Relaxed structures: V5RhGa2

In V5RhGa2, every Ga atom was replaced by Al, Zn, Cd or In. Each began in the structure of V5RhGa2, and the atoms and the lattice relaxed within its symmetry.

V5RhGa2 (P-4m2), relaxed in r2SCAN (VASP):
{"group": "P-4m2", "cell": {"a": 4.719, "c": 4.808}, "sites": [["Ga", "2g", 0, 0.5, 0.7555], ["Rh", "1d", 0, 0, 0.5], ["V", "1a", 0, 0, 0], ["V", "4k", 0.2539, 0.5, 0.2464]]}

V5RhGa2 (P-4m2), relaxed in PBEsol (VASP):
{"group": "P-4m2", "cell": {"a": 4.685, "c": 4.785}, "sites": [["Ga", "2g", 0, 0.5, 0.7555], ["Rh", "1d", 0, 0, 0.5], ["V", "1a", 0, 0, 0], ["V", "4k", 0.2535, 0.5, 0.2469]]}

V5RhGa2 (P-4m2), relaxed in LDA (GPAW):
{"group": "P-4m2", "cell": {"a": 4.643, "c": 4.761}, "sites": [["Ga", "2g", 0, 0.5, 0.7548], ["Rh", "1d", 0, 0, 0.5], ["V", "1a", 0, 0, 0], ["V", "4k", 0.2524, 0.5, 0.2466]]}

V5RhAl2 (P-4m2), relaxed in PBEsol (VASP):
{"group": "P-4m2", "cell": {"a": 4.705, "c": 4.803}, "sites": [["Al", "2g", 0, 0.5, 0.7518], ["Rh", "1d", 0, 0, 0.5], ["V", "1a", 0, 0, 0], ["V", "4k", 0.2534, 0.5, 0.2439]]}

V5RhZn2 (P-4m2), relaxed in PBEsol (VASP):
{"group": "P-4m2", "cell": {"a": 4.661, "c": 4.783}, "sites": [["Rh", "1d", 0, 0, 0.5], ["V", "1a", 0, 0, 0], ["V", "4k", 0.2514, 0.5, 0.2499], ["Zn", "2g", 0, 0.5, 0.7529]]}

V5RhCd2 (P-4m2), relaxed in PBEsol (VASP):
{"group": "P-4m2", "cell": {"a": 4.847, "c": 4.93}, "sites": [["Cd", "2g", 0, 0.5, 0.7505], ["Rh", "1d", 0, 0, 0.5], ["V", "1a", 0, 0, 0], ["V", "4k", 0.2527, 0.5, 0.2494]]}

V5RhIn2 (P-4m2), relaxed in PBEsol (VASP):
{"group": "P-4m2", "cell": {"a": 4.873, "c": 4.951}, "sites": [["In", "2g", 0, 0.5, 0.7459], ["Rh", "1d", 0, 0, 0.5], ["V", "1a", 0, 0, 0], ["V", "4k", 0.2536, 0.5, 0.2411]]}

V5RhIn2 (P-4m2), relaxed in LDA (GPAW):
{"group": "P-4m2", "cell": {"a": 4.819, "c": 4.919}, "sites": [["In", "2g", 0, 0.5, 0.7455], ["Rh", "1d", 0, 0, 0.5], ["V", "1a", 0, 0, 0], ["V", "4k", 0.2518, 0.5, 0.241]]}

V5RhCd2 (P-4m2), held on the lattice of V5RhGa2, relaxed in r2SCAN (VASP):
{"group": "P-4m2", "cell": {"a": 4.719, "c": 4.808}, "sites": [["Cd", "2g", 0, 0.5, 0.7514], ["Rh", "1d", 0, 0, 0.5], ["V", "1a", 0, 0, 0], ["V", "4k", 0.2515, 0.5, 0.2502]]}

V5RhCd2 (P-4m2), held on the lattice of V5RhGa2, relaxed in PBEsol (VASP):
{"group": "P-4m2", "cell": {"a": 4.685, "c": 4.785}, "sites": [["Cd", "2g", 0, 0.5, 0.7535], ["Rh", "1d", 0, 0, 0.5], ["V", "1a", 0, 0, 0], ["V", "4k", 0.2509, 0.5, 0.2521]]}
